Relaxed structures: AlSb/InP0.5Sb0.5 on AlSb(001)

Each layer is strained to the substrate's lattice, and an alloy is one quasirandom cell.

Bulk InP0.5Sb0.5, strained in its (001) plane (InP0.5Sb0.5), relaxed in r2SCAN+rVV10:
{"group": "C2", "cell": {"a": 12.33, "b": 12.33, "c": 12.452, "beta": 90.0}, "sites": [["In", "2a", 0, 0.2479, 0], ["In", "2a", 0, 0.7683, 0], ["In", "2b", 0, 0.2333, 0.5], ["In", "2b", 0, 0.749, 0.5], ["In", "4c", 0.0065, 0.0082, 0.763], ["In", "4c", 0.0105, 0.4898, 0.7631], ["In", "4c", 0.2324, 0.2498, 0.7505], ["In", "4c", 0.2395, 0.0094, 0.5142], ["In", "4c", 0.2423, 0.9926, 0.0106], ["In", "4c", 0.2494, 0.2509, 0.2248], ["P", "4c", 0.1171, 0.1254, 0.6326], ["P", "4c", 0.1205, 0.1247, 0.1182], ["P", "4c", 0.1253, 0.8814, 0.8813], ["P", "4c", 0.1261, 0.3683, 0.8828], ["Sb", "4c", 0.1253, 0.3701, 0.3692], ["Sb", "4c", 0.126, 0.8801, 0.3691], ["Sb", "4c", 0.1287, 0.6254, 0.1199], ["Sb", "4c", 0.1323, 0.6245, 0.6312]]}

A superlattice of the two layers (24 Al, 24 In, 14 P and 34 Sb atoms), relaxed in r2SCAN:
96
Lattice="8.7186 0 0 0 8.7186 0 0 0 37.1727" pbc="T T T"
Al 8.716 4.352 0.647
Al 8.691 0.007 0.675
Al 4.359 4.197 0.731
Al 4.387 0.154 0.769
Sb 2.156 0.023 2.237
Sb 2.156 4.331 2.235
Sb 6.56 4.334 2.241
Sb 6.564 0.025 2.29
Al 2.146 2.176 3.816
Al 6.571 2.19 3.836
Al 2.182 6.538 3.764
Al 6.537 6.529 3.783
Sb 4.354 2.182 5.343
Sb 0.004 6.535 5.335
Sb 4.355 6.535 5.336
Sb 0.004 2.183 5.403
Al 0.002 4.374 6.919
Al 4.356 4.36 6.9
Al 0 8.702 6.915
Al 4.358 8.716 6.896
Sb 2.184 4.364 8.461
Sb 6.535 4.363 8.461
Sb 2.184 8.714 8.462
Sb 6.534 8.713 8.462
Al 2.18 2.183 10.01
Al 6.538 2.18 10.015
Al 2.181 6.535 10.016
Al 6.537 6.538 10.021
Sb 0.004 2.185 11.569
Sb 4.355 2.184 11.569
Sb 0.004 6.534 11.571
Sb 4.355 6.533 11.566
Al 0.015 0 13.117
Al 4.359 4.363 13.13
Al 8.717 4.359 13.137
Al 4.345 8.713 13.108
Sb 6.534 8.713 14.629
Sb 2.184 4.364 14.692
Sb 6.533 4.365 14.692
Sb 2.186 8.713 14.692
Al 6.518 2.147 16.199
Al 2.198 2.182 16.243
Al 6.54 6.573 16.223
Al 2.18 6.536 16.266
Sb 8.697 2.146 17.711
Sb 4.379 2.155 17.784
Sb 4.381 6.569 17.784
Sb 8.699 6.566 17.78
In 8.592 4.32 19.438
In 8.713 0.035 19.547
In 4.506 4.364 19.49
In 4.357 0.001 19.594
P 2.153 0.034 21.004
P 6.557 0.018 20.992
Sb 2.167 4.347 21.04
P 6.571 4.333 21.014
In 6.632 6.547 22.389
In 6.553 2.159 22.477
In 2.048 6.706 22.54
In 2.177 2.035 22.625
P 4.411 2.102 23.975
P 8.676 2.135 23.978
P 8.653 6.598 23.985
Sb 4.389 6.572 24.067
In 8.7 4.364 25.329
In 8.595 0.015 25.487
In 4.358 4.157 25.499
In 4.515 0.162 25.661
P 6.61 0.08 27.131
Sb 2.115 4.284 27.147
Sb 2.143 0.052 27.164
Sb 6.586 4.321 27.156
In 6.55 6.723 28.621
In 6.681 2.035 28.8
In 2.198 6.522 28.803
In 1.999 2.17 28.982
Sb 8.666 6.578 30.441
Sb 4.399 2.133 30.451
P 8.638 2.108 30.465
Sb 4.437 6.606 30.458
In 8.554 4.2 31.937
In 8.705 0.128 32.115
In 4.566 4.363 32.106
In 4.356 0.018 32.278
Sb 2.144 4.328 33.529
P 6.588 0.043 33.627
P 2.119 0.067 33.62
P 6.621 4.309 33.629
In 6.692 6.543 34.981
In 6.566 2.165 35.129
In 2.006 6.666 35.06
In 2.166 2.092 35.213
P 4.384 2.157 36.604
P 8.702 2.162 36.64
Sb 4.371 6.551 36.564
P 8.689 6.562 36.628
